Relaxed structures: amorphous In44Sn23W20Mg13 oxide

A learned potential made each cell by melting and quenching, and DFT then relaxed it at 0 K.

A cell of the glass, with its volume free (In16Mg5O66Sn8W7), relaxed in r2SCAN+rVV10:
102
Lattice="10.9821 0 0 0 10.9821 0 0 0 10.9821" pbc="T T T"
O 3.063 4.053 0.001
O 8.224 10.806 0.036
O 2.733 1.102 0.143
In 6.375 6.427 0.353
O 4.408 7.19 0.416
O 7.882 7.919 0.388
O 5.936 9.958 0.513
O 9.224 2.403 0.719
O 5.87 2.419 0.765
O 10.033 5.338 1.083
Sn 9.69 7.495 1.06
Sn 9.871 0.208 1.171
In 1.327 5.22 1.26
O 10.451 9.32 1.353
In 6.77 0.626 1.508
W 8.853 4.009 1.551
In 4.83 8.684 1.75
In 1.612 9.137 1.774
O 0.654 7.078 2.049
O 0.623 0.726 2.148
O 1.266 3.398 2.146
O 3.369 10.1 2.114
O 7.254 4.327 2.275
O 4.175 4.755 2.459
O 6.015 6.715 2.49
O 8.585 0.484 2.645
In 5.363 3.072 2.749
O 3.387 2.072 3.01
O 9.05 7.11 2.985
O 9.677 3.677 3.084
O 3.284 7.488 3.071
W 1.59 1.895 3.16
O 5.93 1.16 3.34
W 4.394 6.203 3.549
O 5.644 9.418 3.581
O 0.833 9.102 3.695
In 4.183 0.058 3.872
Mg 7.396 6.534 4.02
Sn 10.713 7.498 3.972
O 2.102 0.392 4.369
Mg 8.551 0.567 4.583
O 0.704 2.628 4.596
O 5.664 3.698 4.823
O 3.193 5.419 4.881
O 0.397 5.87 4.871
O 5.513 6.638 4.898
In 10.09 4.239 5.053
O 8.077 4.964 5.114
O 10.387 0.224 5.252
O 7.768 7.937 5.329
O 8.501 2.409 5.439
Sn 6.145 9.087 5.477
Sn 1.041 9.938 5.508
O 10.6 8.384 5.814
O 4.639 10.457 5.905
W 7.194 3.591 6.131
O 2.383 8.522 6.064
O 7.683 10.427 6.055
Sn 4.011 4.091 6.172
O 3.346 2.287 6.259
Sn 0.146 1.677 6.412
In 1.844 6.537 6.355
O 10.939 3.598 6.841
O 6.32 2.022 6.865
O 5.71 4.703 7.037
In 8.923 8.534 6.968
O 1.377 0.28 7.073
O 5.36 8.164 7.066
In 4.433 0.955 7.398
O 2.777 4.99 7.51
Mg 3.669 8.999 7.505
In 7.757 0.694 7.718
O 8.043 4.056 7.662
O 9.815 1.216 7.884
In 6.199 6.516 7.915
O 8.251 6.78 7.914
O 0.417 6.28 8.035
Mg 1.074 4.323 8.289
O 0.425 9.022 8.35
O 2.794 7.501 8.62
O 3.394 10.599 8.625
O 8.486 9.571 8.736
O 1.762 2.492 8.949
O 6.168 10.724 8.867
O 4.645 2.382 9.128
In 9.291 5.541 9.106
W 1.064 7.63 9.332
In 1.444 10.777 9.25
O 7.797 2.026 9.398
O 6.229 8.033 9.546
Sn 9.755 2.198 9.623
O 10.562 3.985 9.599
O 5.498 5.344 9.659
In 6.39 3.424 9.945
Mg 3.628 6.096 9.997
W 7.054 9.568 9.959
W 3.11 2.482 10.136
O 10.305 7.178 10.152
O 10.883 0.724 10.413
O 1.72 6.171 10.505
O 1.549 8.962 10.633
O 7.924 4.813 10.765

A cell of the glass, with its volume free (In16Mg4O65Sn8W7), relaxed in r2SCAN+rVV10:
100
Lattice="10.8755 0 0 0 10.8755 0 0 0 10.8755" pbc="T T T"
In 4.777 6.69 0.041
W 9.791 9.081 0.169
O 4.396 10.434 0.164
O 1.46 3.005 0.276
Mg 0.921 1.062 0.607
O 1.319 5.415 0.583
O 2.547 8.186 0.569
O 7.335 0.173 0.721
W 2.873 4.151 0.865
O 6.252 5.383 0.923
O 8.248 8.473 1.168
O 5.215 8.317 1.291
O 9.87 1.532 1.407
O 3.549 5.715 1.447
O 8.007 2.99 1.472
Sn 3.565 9.431 1.79
In 1.235 7.171 1.911
O 2.17 0.254 2.037
O 10.423 9.353 2.044
O 5.313 2.008 2.321
In 6.216 3.868 2.321
O 10.417 4.034 2.369
O 2.973 3.363 2.5
In 6.505 0.343 2.602
W 9.302 2.599 2.891
O 10.403 6.785 3.145
In 8.83 8.297 3.191
O 2.204 8.658 3.159
In 3.5 1.359 3.288
O 4.611 10.394 3.27
O 8.166 1.157 3.649
O 2.015 5.906 3.647
In 0.706 10.226 3.59
O 10.73 1.434 3.658
O 7.775 3.631 3.734
O 5.141 4.986 3.799
O 7.595 6.659 3.821
O 7.19 9.57 3.872
Sn 0.134 5.102 4.075
O 4.79 7.464 4.13
Sn 3.331 4.396 4.433
O 9.787 9.575 4.741
O 9.872 3.504 4.773
O 1.488 3.688 4.805
W 6.166 6.403 4.829
O 4.016 2.567 4.895
In 2.802 7.558 4.955
Mg 5.417 9.373 4.957
O 1.83 0.529 5.056
Sn 8.172 10.778 5.265
Sn 0.436 2.093 5.481
O 1.185 8.626 5.761
O 6.229 0.262 5.927
In 7.973 3.402 5.875
O 3.764 9.16 5.923
O 6.631 5.063 5.961
O 3.34 5.694 6.025
O 10.861 5.807 6.012
O 6.296 7.751 6.108
O 9.123 1.465 6.244
Mg 4.814 1.657 6.345
Sn 2.258 10.158 6.695
In 10.229 8.795 6.815
O 8.288 9.71 7.015
O 6.446 2.565 7.298
O 0.772 2.353 7.358
O 9.1 4.301 7.439
O 8.814 7.001 7.432
O 3.635 0.589 7.479
O 0.436 10.422 7.583
W 10.14 5.752 7.675
O 3.946 3.323 7.836
Mg 6.882 0.316 7.91
In 2.794 5.015 7.889
In 7.074 8.204 7.979
O 0.341 7.387 8.154
In 10.203 1.19 8.261
O 0.798 4.861 8.609
O 2.901 9.391 8.701
W 5.546 3.233 8.781
O 5.822 5.006 8.773
O 5.866 9.781 8.848
O 8.345 0.797 9.051
O 5.184 1.411 9.321
W 3.8 0.066 9.363
O 3.299 6.341 9.381
In 1.813 7.802 9.536
O 8.714 8.92 9.613
O 9.479 5.547 9.78
O 6.554 7.287 9.805
O 9.958 2.642 9.89
O 2.371 0.855 9.971
O 7.052 3.184 9.977
In 7.487 5.384 10.192
Sn 0.014 4.266 10.444
O 10.66 10.589 10.517
O 4.128 3.651 10.574
Sn 8.335 1.741 10.784
In 6.564 9.254 10.815
O 0.045 7.694 10.859

A cell of the glass, with its volume free (In14Mg5O63Sn8W7), relaxed in r2SCAN+rVV10:
97
Lattice="10.845 0 0 0 10.845 0 0 0 10.845" pbc="T T T"
In 0.303 3.935 0.331
O 7.032 5.255 0.319
W 8.463 6.256 0.484
O 4.139 0.385 0.632
O 6.724 1.735 0.597
In 4.827 5.248 0.742
O 0.288 8.236 0.799
O 5.948 9.305 1.149
O 8.783 10.648 1.073
W 2.308 0.218 1.281
In 8.522 1.952 1.645
Sn 4.984 2.122 1.571
O 9.7 5.424 1.562
O 7.901 7.509 1.592
O 0.707 0.814 2.086
O 2.92 5.459 2.063
O 5.478 6.717 2.152
O 3.021 1.815 2.31
O 0.122 3.386 2.335
O 2.485 9.613 2.298
O 5.254 3.964 2.366
W 6.147 8.4 2.655
In 9.323 9.922 2.898
O 8.042 3.647 3.094
O 5.682 1.273 3.286
O 8.826 1.047 3.504
Sn 1.252 2.19 3.549
Sn 9.795 4.625 3.521
O 7.534 9.117 3.574
O 4.819 9.224 3.633
In 6.226 5.143 3.75
W 2.548 5.657 3.752
O 10.5 8.598 3.776
O 0.717 5.734 3.892
O 2.806 7.43 4.126
In 1.518 9.323 4.208
In 4.124 0.415 4.293
O 2.451 3.687 4.336
O 1.978 0.549 4.502
In 7.259 2.07 4.463
O 6.221 7.103 4.498
O 8.916 6.009 4.614
O 10.638 3.073 4.836
O 4.111 5.352 4.822
O 6.215 3.729 5.328
Mg 10.618 7.091 5.303
In 4.549 7.999 5.482
Mg 7.745 7.286 5.716
O 4.158 1.683 5.977
Sn 3.953 3.644 5.953
O 1.074 8.528 6.026
O 4.031 10.024 6.016
O 6.835 1.052 6.201
O 6.747 8.983 6.634
O 9.075 10.487 6.631
Sn 0.296 3.732 6.655
O 0.472 5.691 6.663
O 9.271 7.688 6.978
O 2.276 3.624 7.148
Mg 6.957 4.39 7.076
O 3.71 7.18 7.083
O 9.046 4.257 7.168
O 6.797 6.318 7.324
W 7.402 10.556 7.275
O 1.865 0.56 7.393
In 10.73 9.31 7.43
W 3.6 0.276 7.524
O 4.821 4.352 7.62
O 10.715 2.474 8.12
In 10.025 6.165 8.213
Sn 4.96 6.339 8.276
Mg 7.489 7.828 8.444
O 5.73 0.038 8.473
O 3.935 1.773 8.602
O 8.066 1.22 8.697
O 3.447 9.752 8.654
Sn 8.948 3.1 8.889
O 7.031 3.612 8.87
O 0.678 7.734 8.871
O 7.955 9.609 8.96
O 10.649 10.562 9.026
Mg 1.048 1.239 9.132
In 3.164 3.71 9.159
In 5.947 1.969 9.445
O 5.805 7.712 9.479
O 3.857 5.624 9.797
O 8.797 7.146 9.775
O 9.7 4.781 9.852
Sn 9.046 0.03 10.032
In 4.807 9.388 10.193
O 1.69 2.763 10.262
W 1.425 7.532 10.533
O 1.713 10.718 10.526
O 9.595 2.161 10.684
O 4.602 3.22 10.736
O 1.319 5.76 10.782
O 3.081 8.163 10.838

A cell of the glass, with its volume free (In16Mg4O65Sn8W7), relaxed in r2SCAN+rVV10:
100
Lattice="11.0406 0 0 0 11.0406 0 0 0 11.0406" pbc="T T T"
In 3.582 1.873 0.081
O 7.972 1.875 0.225
Sn 1.132 4.309 0.192
O 5.464 8.655 0.257
O 5.361 3.411 0.41
In 9.108 3.619 0.377
Sn 8.48 10.734 0.433
O 8.379 8.707 0.496
O 4.716 0.287 0.812
O 0.345 7.785 0.806
O 1.568 9.977 0.827
O 2.923 3.667 0.918
O 10.99 2.807 1.006
Sn 0.72 0.926 1.075
O 10.145 10.954 1.474
Mg 6.436 1.955 1.602
O 4.125 5.826 1.585
O 6.696 6.937 1.746
O 7.252 0.045 1.949
In 10.306 6.24 1.878
O 2.471 1.22 2.037
O 1.088 5.236 2.021
O 8.89 4.788 2.098
In 4.829 7.747 2.203
W 1.111 8.798 2.231
O 2.739 8.167 2.609
Sn 3.956 0.021 2.704
O 6.402 3.508 2.891
In 2.864 4.803 2.921
In 7.157 5.388 3.071
O 5.283 9.55 3.064
O 10.795 7.798 3.246
O 5.546 1.055 3.43
O 0.834 10.139 3.356
O 8.117 9.168 3.625
W 7.031 10.564 3.769
O 5.128 6.259 4.09
O 3.425 3.383 4.267
O 8.107 0.79 4.46
O 8.404 6.37 4.511
O 3.283 10.921 4.532
In 5.494 2.852 4.608
O 2.189 5.998 4.609
O 0.61 1.526 4.73
In 9.531 8.333 4.941
In 1.378 10.601 5.345
O 6.293 10.027 5.446
In 1.89 2.853 5.581
O 6.529 4.537 5.558
In 9.755 1.287 5.719
W 5.219 6.069 5.909
O 10.611 6.686 5.886
O 1.726 8.406 5.89
O 10.423 10.209 5.879
W 1.347 6.659 6.025
O 9.346 3.455 6.051
Sn 8.379 5.26 6.16
In 4.583 11.001 6.2
O 5.259 1.853 6.342
O 4.526 7.651 6.425
O 1.08 4.594 6.637
O 4.087 4.949 6.723
O 8.661 8.585 6.845
O 6.786 6.554 6.856
O 2.683 10.655 7.018
In 6.69 8.699 7.214
O 8.35 0.911 7.435
O 0.112 1.797 7.36
O 2.769 2.668 7.469
Mg 3.224 8.733 7.636
O 2.195 6.644 7.724
Sn 10.46 3.603 7.816
O 9.313 5.29 7.922
O 5.124 9.786 7.95
Mg 4.7 2.429 8.094
In 9.99 9.677 8.052
Sn 2.539 4.66 8.251
In 1.824 0.943 8.462
O 6.508 2.427 8.8
O 0.748 10.284 8.819
O 10.652 7.908 9.018
W 7.916 1.426 9.098
O 0.886 3.963 9.196
O 7.058 8.181 9.243
O 4.031 0.911 9.286
O 9.2 2.844 9.288
O 4.103 3.899 9.299
Mg 9.651 6.387 9.481
O 3.23 8.959 9.603
O 9.269 10.996 9.654
Sn 4.867 10.177 9.992
O 6.816 11.028 9.974
In 1.224 8.685 10.054
O 2.635 5.575 10.295
O 1.621 1.553 10.446
O 5.526 6.125 10.398
O 8.068 6.067 10.638
O 10.43 5.272 10.918
W 7.09 7.552 10.925
W 4.394 4.895 10.958

A cell of the glass, with its volume free (In16Mg5O66Sn8W7), relaxed in r2SCAN+rVV10:
102
Lattice="10.9073 0 0 0 10.9073 0 0 0 10.9073" pbc="T T T"
O 0.119 5.636 0.104
In 6.441 10.884 0.175
O 0.167 0.463 0.396
Sn 4.881 3.176 0.407
O 7.88 9.305 0.359
O 8.272 0.973 0.513
Sn 4.498 6.334 0.53
O 5.191 8.292 0.672
O 8.331 5.926 0.815
O 2.555 6.828 0.936
W 9.585 4.769 1.185
In 1.727 1.58 1.323
O 0.901 3.492 1.314
Sn 9.719 9.987 1.323
O 3.785 4.61 1.612
In 7.195 7.686 1.678
O 2.842 10.741 1.705
O 5.909 6.049 1.979
In 2.172 8.755 2.003
O 5.949 3.093 2.128
In 1.64 5.295 2.062
O 6 0.282 2.284
O 8.69 3.624 2.368
O 9.088 8.226 2.381
In 7.674 1.709 2.476
O 3.303 2.175 2.744
O 10.411 5.54 2.668
O 0.392 9.666 2.7
O 9.177 0.268 2.909
Sn 4.189 0.308 3.082
Sn 5.114 4.606 3.245
O 1.356 7.186 3.246
O 3.919 9.157 3.359
O 0.967 1.531 3.669
Sn 10.251 7.412 3.833
O 6.363 7.847 3.824
O 3.965 6.334 3.94
O 1.785 4.304 4.008
Mg 8.312 4.327 4.19
Sn 10.611 10.785 4.307
W 2.302 2.596 4.393
O 7.673 2.256 4.508
W 4.697 7.932 4.555
O 4.129 3.436 4.68
O 6.407 4.813 4.75
O 8.801 6.232 4.677
O 3.425 0.8 4.888
Mg 2.072 6.278 4.959
O 9.835 9.042 5.049
Mg 7.053 6.586 5.382
O 5.269 9.755 5.505
O 0.308 6.828 5.626
O 9.909 1.206 5.681
O 3.023 8.143 5.662
O 1.035 10.405 5.882
O 9.064 3.838 5.975
O 1.742 2.534 6.124
O 5.397 7.292 6.149
O 7.426 0.314 6.328
W 8.289 2.201 6.256
In 3.039 10.247 6.442
In 5.065 3.769 6.46
O 2.802 5.285 6.586
In 9.692 5.778 6.699
In 0.138 8.618 6.849
O 6.776 2.795 7.074
W 6.066 10.342 7.088
O 7.609 6.049 7.216
O 0.342 4.621 7.35
In 0.299 1.101 7.375
O 5.053 0.792 7.537
In 3.636 7.059 7.495
W 1.986 4.04 7.825
O 5.183 5.358 7.808
O 3.634 3.061 7.862
O 4.401 9.162 7.885
O 9.118 1.873 7.987
O 9.845 7.359 8.128
O 1.722 7.925 8.173
O 10.33 10.172 8.24
O 2.235 0.213 8.266
O 7.03 9.687 8.506
O 1.081 2.59 8.739
W 6.726 5.616 8.783
Mg 3.744 1.386 9.022
O 7.84 4.323 9.181
In 8.736 8.631 9.326
O 2.119 4.99 9.35
O 4.018 7.041 9.557
O 7.062 7.145 9.643
In 0.898 10.248 9.72
In 8.205 2.336 9.798
Sn 4.123 8.999 9.923
In 1.121 7.123 9.996
O 6.136 2.058 10.211
O 4.629 10.836 10.188
Mg 0.678 3.764 10.3
O 5.482 4.894 10.371
O 3.212 2.306 10.729
O 10.461 8.724 10.674
O 2.252 9.007 10.667
O 9.667 3.469 10.755

A cell of the glass, with its volume free (In14Mg4O62Sn8W7), relaxed in r2SCAN+rVV10:
95
Lattice="10.9129 0 0 0 10.9129 0 0 0 10.9129" pbc="T T T"
In 9.755 1.661 0.235
O 7.51 8.6 0.235
O 4.095 8.539 0.398
W 10.747 7.881 0.802
O 3.611 3.288 1.033
Mg 2.564 1.517 1.279
O 1.266 6.917 1.267
O 5.591 10.368 1.415
O 0.618 1.784 1.637
O 9.414 7.056 1.639
O 2.826 10.446 1.678
O 10.876 9.396 1.77
O 8.47 1.686 1.896
In 7.956 3.88 1.856
W 4.578 9.036 2.253
O 5.991 3.369 2.391
O 9.996 3.921 2.363
In 7.111 0.318 2.511
O 5.656 7.609 2.6
O 3.981 1.505 2.795
W 4.279 3.284 2.76
In 7.863 7.572 2.953
O 3.059 8.227 2.992
W 0.18 2.775 3.148
O 2.029 3.344 3.127
O 7.503 5.453 3.194
In 1.548 9.647 3.205
O 3.846 5.127 3.461
O 7.832 9.562 3.522
O 4.864 9.938 3.844
O 10.477 1.44 4.145
O 6.575 0.986 4.475
Sn 2.119 4.845 4.546
O 9.3 6.828 4.47
O 2.088 0.277 4.581
In 4.972 6.626 4.607
O 4.342 2.847 4.731
O 0.33 3.976 4.732
O 0.192 9.357 4.833
In 4.108 0.714 4.981
O 8.559 3.423 5.099
O 1.387 6.566 5.145
O 6.832 7.49 5.11
Sn 7.905 5.435 5.233
In 6.624 9.618 5.283
O 5.958 5.008 5.649
Sn 10.67 7.575 5.595
Sn 0.482 0.303 5.821
Sn 7.757 1.791 5.879
O 3.781 7.362 6.061
O 9.455 0.435 6.278
O 2.974 4.657 6.305
O 4.853 10.122 6.399
In 10.284 3.579 6.598
Sn 4.692 3.658 6.576
O 0.862 2.101 6.748
O 9.187 5.426 6.815
O 7.183 0.061 6.886
O 3.917 1.717 7.132
Mg 2.26 6.417 7.053
O 6.365 2.662 7.189
O 0.183 7.584 7.498
O 1.133 10.456 7.585
In 4.253 8.491 7.696
O 8.871 2.423 7.799
O 0.731 4.86 7.836
In 5.457 0.505 8.09
Sn 8.776 0.306 8.245
O 8.793 9.181 8.246
In 2.121 1.335 8.28
O 4.814 4.642 8.382
Mg 9.869 6.318 8.506
O 6.156 8.514 8.638
O 3.01 7.14 8.689
Mg 0.143 9.196 8.794
O 3.905 10.242 8.899
O 2.671 3.318 9.084
In 7.297 2.996 9.166
O 7.973 6.442 9.201
O 7.145 0.852 9.374
W 7.723 8.181 9.461
W 0.948 4.33 9.568
O 10.056 0.17 9.755
O 0.164 2.775 9.867
W 4.178 4.143 10.02
O 9.938 8.009 10.044
O 5.458 2.886 10.235
O 10.695 5.516 10.209
O 2.309 0.98 10.326
O 1.392 8.778 10.326
Sn 2.889 10.041 10.597
O 2.307 4.979 10.675
In 2.875 6.984 10.731
O 8.462 3.45 10.787
O 4.68 5.63 10.866
